Relaxed structures: I4/mcm KN3(001) on F-43m CdSe(100)

1 cell of KN3(001) on 2 of CdSe(100), with [100] along [001]; the film is strained by +0.9% and +0.9% in the plane and −0.5% along its normal. The learned potential PET-MAD placed the film on the substrate, for up to three pairs of terminations. DFT then relaxed up to 6 Å on each side of the interface, with the rest of the substrate held and the rest of the film rigid, and the same atoms of each slab alone.

The interface (16 Cd, 12 K, 36 N and 16 Se atoms), relaxed in r2SCAN+rVV10:
80
Lattice="4.3211 4.3211 0 -4.3211 4.3211 0 0 0 60.48" pbc="T T F"
Se 2.143 4.314 7.556
Cd 2.156 2.676 9.441
Cd 2.163 5.965 9.43
Se -0.008 2.163 10.893
Se -0.001 6.483 10.887
Cd -4.298 4.322 12.434
Cd -0.021 4.327 12.436
Se -2.16 4.321 13.955
Se 2.16 4.321 13.955
Cd -2.161 2.161 15.482
Cd 2.161 2.161 15.482
Se 0 2.161 17.01
Se 0 6.482 17.01
Cd 0 0 18.538
Cd 0 4.321 18.538
Se -2.16 4.321 20.066
Se 2.16 4.321 20.066
Cd -2.161 2.161 21.593
Cd 2.161 2.161 21.593
Se 0 2.161 23.121
Se 0 6.482 23.121
Cd 0 0 24.649
Cd 0 4.321 24.649
Se -2.16 4.321 26.176
Se 2.16 4.321 26.176
Cd 2.167 2.175 27.701
Cd 2.163 6.467 27.702
Se 0.005 2.163 29.231
Se 0.004 6.487 29.236
Cd -3.914 4.328 30.712
Cd -0.393 4.323 30.709
Se -2.152 4.318 32.52
N 1 4.33 32.597
N 2.169 4.345 32.577
N 3.338 4.36 32.604
K 0.015 2.179 34.184
K 0.005 6.498 34.173
N 2.183 3.163 35.857
N 2.17 4.34 35.857
N 2.157 5.516 35.852
N -3.327 4.318 35.977
N -2.151 4.339 35.982
N -0.975 4.359 35.977
K 0.009 2.179 37.617
K 0.009 6.5 37.665
N -1.996 3.167 39.356
N 1.001 4.181 39.358
N -2.156 4.336 39.357
N 2.17 4.338 39.355
N 3.34 4.497 39.352
N -2.313 5.506 39.358
K 0.008 6.498 41.038
K 0.004 2.177 41.11
N 2.325 3.167 42.792
N -3.32 4.181 42.794
N -2.151 4.338 42.792
N 2.166 4.336 42.793
N -0.982 4.497 42.788
N 2.008 5.506 42.795
K 0.008 2.177 44.475
K 0.004 6.498 44.547
N -1.996 3.167 46.229
N 1.001 4.181 46.231
N -2.156 4.336 46.23
N 2.17 4.338 46.228
N 3.34 4.497 46.225
N -2.313 5.506 46.231
K 0.003 2.181 47.992
K 0.009 6.501 47.952
N 2.185 3.162 49.676
N 2.168 4.337 49.668
N 2.15 5.512 49.676
N -3.328 4.324 49.752
N -2.154 4.339 49.756
N -0.979 4.355 49.756
K 0.008 2.179 51.447
K 0.002 6.501 51.477
N -2.139 3.178 52.843
N -2.154 4.354 52.859
N -2.171 5.531 52.872

The strained slab of I4/mcm KN3(001) alone (12 K and 36 N atoms), relaxed in r2SCAN+rVV10:
48
Lattice="4.3211 4.3211 0 -4.3211 4.3211 0 0 0 33.6" pbc="T T F"
N 0.981 4.337 6.767
N 2.158 4.342 6.766
N 3.335 4.348 6.774
K 0.003 2.181 8.135
K 0.004 6.504 8.123
N 2.18 3.164 9.875
N -3.33 4.324 9.915
N -2.153 4.341 9.924
N 2.166 4.341 9.875
N -0.977 4.359 9.922
N 2.152 5.517 9.875
K 0.008 2.179 11.596
K 0.008 6.501 11.637
N -1.996 3.166 13.364
N 1.001 4.18 13.366
N -2.155 4.335 13.365
N 2.17 4.338 13.363
N 3.34 4.496 13.36
N -2.313 5.505 13.366
K 0.008 6.498 15.046
K 0.004 2.176 15.118
N 2.325 3.166 16.8
N -3.32 4.18 16.802
N -2.151 4.338 16.8
N 2.166 4.335 16.801
N -0.981 4.496 16.796
N 2.008 5.505 16.802
K 0.008 2.176 18.483
K 0.004 6.497 18.555
N -1.996 3.166 20.237
N 1.001 4.18 20.239
N -2.155 4.335 20.238
N 2.17 4.338 20.236
N 3.34 4.496 20.233
N -2.313 5.505 20.239
K 0.003 2.18 22
K 0.009 6.5 21.96
N 2.185 3.161 23.683
N 2.168 4.337 23.676
N 2.15 5.511 23.684
N -3.328 4.323 23.76
N -2.154 4.339 23.763
N -0.979 4.354 23.764
K 0.008 2.178 25.455
K 0.002 6.5 25.485
N -2.139 3.178 26.851
N -2.154 4.354 26.867
N -2.171 5.53 26.88

The interface (16 Cd, 12 K, 36 N and 16 Se atoms), relaxed in r2SCAN+rVV10:
80
Lattice="4.3211 4.3211 0 -4.3211 4.3211 0 0 0 57.6" pbc="T T F"
Cd 4.313 4.314 6.801
Se -1.885 4.318 6.919
Se 1.869 4.32 6.919
Cd 2.156 2.158 8.475
Cd 2.156 6.48 8.479
Se -0.004 2.148 10.026
Se -0.006 6.495 10.026
Cd 0 0 11.543
Cd 0 4.321 11.543
Se -2.16 4.321 13.071
Se 2.16 4.321 13.071
Cd -2.161 2.161 14.598
Cd 2.161 2.161 14.598
Se 0 2.161 16.126
Se 0 6.482 16.126
Cd 0 0 17.654
Cd 0 4.321 17.654
Se -2.16 4.321 19.181
Se 2.16 4.321 19.181
Cd -2.161 2.161 20.709
Cd 2.161 2.161 20.709
Se 0 2.161 22.237
Se 0 6.482 22.237
Cd 0 0 23.765
Cd 0 4.321 23.765
Se -2.145 4.282 25.304
Se 2.146 4.354 25.269
Cd 2.147 2.188 26.753
Cd 2.115 6.443 26.893
Se 0.051 1.838 28.341
Se -0.076 6.756 28.396
Cd -0.29 4.29 28.647
N -1.808 3.97 30.548
N -2.005 2.816 30.749
N 2.127 6.005 30.925
K 0.132 0.531 31.751
K 0.047 4.992 32.234
N -2.102 2.808 33.812
N -0.927 2.782 33.804
N 2.2 2.784 33.792
N 2.23 3.96 33.801
N -2.151 5.928 33.774
N 1.042 7.155 33.812
K 0.039 0.639 35.484
K 0.047 4.958 35.52
N -2.117 2.796 37.239
N 2.203 2.791 37.241
N 1.033 2.95 37.24
N -1.958 3.965 37.236
N 2.047 5.947 37.242
N -0.949 6.954 37.242
K 0.044 0.633 38.922
K 0.043 4.951 38.994
N -0.949 2.633 40.679
N -2.119 2.791 40.678
N 2.204 2.796 40.676
N 2.363 3.965 40.673
N -2.274 5.947 40.679
N 1.033 7.271 40.676
K 0.043 0.63 42.431
K 0.044 4.955 42.359
N -2.117 2.796 44.113
N 2.203 2.791 44.114
N 1.033 2.95 44.113
N -1.958 3.965 44.109
N 2.047 5.947 44.115
N -0.949 6.954 44.116
K 0.046 0.634 45.837
K 0.047 4.95 45.877
N -2.118 2.794 47.553
N -0.943 2.775 47.561
N 2.206 2.793 47.64
N 2.221 3.967 47.64
N -2.131 5.939 47.637
N 1.028 7.132 47.56
K 0.045 4.955 49.332
K 0.046 0.628 49.362
N 1.045 2.807 50.727
N 2.221 2.793 50.744
N -0.924 7.097 50.757
